Relaxed structures: P63/mmc Ti(0001) on Fm-3m SrS(100)

12 cells of Ti(0001) on 5 of SrS(100), with [11-20] along [001]; the film is strained by +2.8% and −1.1% in the plane and −0.6% along its normal. The learned potential PET-MAD placed the film on the substrate, for up to three pairs of terminations. DFT then relaxed up to 6 Å on each side of the interface, with the rest of the substrate held and the rest of the film rigid, and the same atoms of each slab alone.

The interface (S30Sr30Ti60), relaxed in r2SCAN+rVV10:
120
Lattice="4.2603 4.2603 0 -12.7808 8.5205 0 0 0 40.32" pbc="T T F"
S 0.004 0.003 6.704
Sr -2.126 2.133 6.75
Sr 2.134 2.133 6.75
S -4.257 4.264 6.704
S 0.004 4.264 6.704
Sr -6.387 6.393 6.75
Sr -2.126 6.393 6.75
S -8.517 8.524 6.704
S -4.257 8.524 6.704
Sr -6.387 10.653 6.75
Sr 0.005 0.004 9.691
S -2.127 2.134 9.707
S 2.133 2.134 9.707
Sr -4.255 4.264 9.691
Sr 0.005 4.264 9.691
S -6.387 6.395 9.707
S -2.127 6.395 9.707
Sr -8.516 8.524 9.691
Sr -4.255 8.524 9.691
S -6.387 10.655 9.707
S 0 0 12.713
Sr -2.13 2.13 12.713
Sr 2.13 2.13 12.713
S -4.26 4.26 12.713
S 0 4.26 12.713
Sr -6.39 6.39 12.713
Sr -2.13 6.39 12.713
S -8.521 8.521 12.713
S -4.26 8.521 12.713
Sr -6.39 10.651 12.713
Sr 0 0 15.726
S -2.13 2.13 15.726
S 2.13 2.13 15.726
Sr -4.26 4.26 15.726
Sr 0 4.26 15.726
S -6.39 6.39 15.726
S -2.13 6.39 15.726
Sr -8.521 8.521 15.726
Sr -4.26 8.521 15.726
S -6.39 10.651 15.726
Sr 2.128 2.131 18.647
S -0.003 0.002 18.674
Sr -2.133 2.132 18.729
S 0 4.258 18.743
Sr -6.413 6.413 18.737
Sr -2.116 6.373 18.706
S -8.53 8.529 18.744
Sr -6.387 10.646 18.729
S -4.292 4.29 18.754
S -4.228 8.487 18.753
S -2.091 2.087 21.628
S -6.437 10.697 21.62
Sr -8.518 12.776 21.6
Sr -4.222 4.215 21.708
Sr -4.295 8.556 21.717
Sr 0.016 4.241 21.765
Sr -8.552 8.551 21.766
S -2.071 6.323 22.436
S -6.453 6.454 22.362
S 2.11 2.148 22.602
Ti -1.84 1.837 24.161
Ti -6.68 10.936 24.154
Ti -2.458 4.56 24.592
Ti -5.391 5.377 24.604
Ti -8.179 5.999 24.576
Ti -0.306 6.714 24.593
Ti -3.155 7.413 24.626
Ti -6.007 8.173 24.576
Ti -11.739 9.475 24.591
Ti -9.48 11.735 24.591
Ti 0.372 3.881 24.828
Ti -8.909 8.906 24.84
Ti -0.251 2.215 26.756
Ti -2.976 2.969 26.774
Ti 2.037 4.504 26.756
Ti -0.955 5.208 26.821
Ti -3.739 5.815 26.77
Ti -6.624 6.617 26.763
Ti -9.47 7.191 26.776
Ti -1.564 7.99 26.775
Ti -4.393 8.646 26.813
Ti -7.197 9.463 26.777
Ti -10.216 10.209 26.815
Ti -7.914 12.167 26.797
Ti -1.773 1.765 29.087
Ti 0.357 3.895 29.087
Ti -2.483 4.605 29.087
Ti -5.324 5.315 29.087
Ti -8.164 6.025 29.087
Ti -0.353 6.735 29.087
Ti -3.193 7.445 29.087
Ti -6.034 8.155 29.087
Ti -8.874 8.865 29.087
Ti -11.714 9.575 29.087
Ti -6.744 10.995 29.087
Ti -9.584 11.705 29.087
Ti -0.174 2.289 31.433
Ti -3.014 2.999 31.433
Ti 1.956 4.42 31.433
Ti -0.884 5.13 31.433
Ti -3.724 5.84 31.433
Ti -6.564 6.55 31.433
Ti -9.404 7.26 31.433
Ti -1.594 7.97 31.433
Ti -4.434 8.68 31.433
Ti -7.274 9.39 31.433
Ti -10.114 10.1 31.433
Ti -7.984 12.23 31.433
Ti 1.041 1.066 33.589
Ti -1.799 1.777 33.589
Ti 3.171 3.197 33.589
Ti 0.331 3.907 33.589
Ti -2.509 4.617 33.589
Ti -5.349 5.327 33.589
Ti -8.189 6.037 33.589
Ti -0.379 6.747 33.589
Ti -3.219 7.457 33.589
Ti -6.059 8.167 33.589
Ti -8.899 8.877 33.589
Ti -6.769 11.007 33.589

The strained slab of P63/mmc Ti(0001) alone (Ti60), relaxed in r2SCAN+rVV10:
60
Lattice="4.2603 4.2603 0 -12.7808 8.5205 0 0 0 22.4" pbc="T T F"
Ti 1.032 1.107 6.727
Ti -1.814 1.817 6.729
Ti 3.16 3.235 6.729
Ti 0.32 3.948 6.725
Ti -2.522 4.654 6.73
Ti -5.36 5.37 6.725
Ti -8.202 6.074 6.728
Ti -0.387 6.787 6.727
Ti -3.234 7.497 6.728
Ti -6.068 8.207 6.729
Ti -8.913 8.917 6.728
Ti -6.781 11.049 6.726
Ti -0.202 2.338 8.859
Ti -3.043 3.047 8.864
Ti 1.927 4.467 8.861
Ti -0.912 5.178 8.859
Ti -3.753 5.888 8.861
Ti -6.594 6.597 8.86
Ti -9.432 7.306 8.861
Ti -1.622 8.017 8.858
Ti -4.462 8.728 8.863
Ti -7.303 9.438 8.859
Ti -10.143 10.147 8.862
Ti -8.013 12.278 8.861
Ti 1.043 1.091 11.203
Ti -1.798 1.801 11.203
Ti 3.173 3.221 11.203
Ti 0.332 3.931 11.203
Ti -2.508 4.641 11.203
Ti -5.348 5.352 11.203
Ti -8.188 6.062 11.203
Ti -0.378 6.772 11.203
Ti -3.218 7.482 11.203
Ti -6.058 8.192 11.203
Ti -8.898 8.902 11.203
Ti -6.768 11.032 11.203
Ti -0.198 2.326 13.549
Ti -3.038 3.036 13.549
Ti 1.932 4.456 13.549
Ti -0.908 5.166 13.549
Ti -3.748 5.876 13.549
Ti -6.588 6.586 13.549
Ti -9.429 7.296 13.549
Ti -1.618 8.006 13.549
Ti -4.458 8.716 13.549
Ti -7.299 9.426 13.549
Ti -10.139 10.136 13.549
Ti -8.009 12.267 13.549
Ti 1.017 1.103 15.705
Ti -1.823 1.813 15.705
Ti 3.147 3.233 15.705
Ti 0.307 3.943 15.705
Ti -2.533 4.653 15.705
Ti -5.373 5.363 15.705
Ti -8.214 6.073 15.705
Ti -0.403 6.783 15.705
Ti -3.243 7.493 15.705
Ti -6.083 8.203 15.705
Ti -8.924 8.914 15.705
Ti -6.794 11.044 15.705
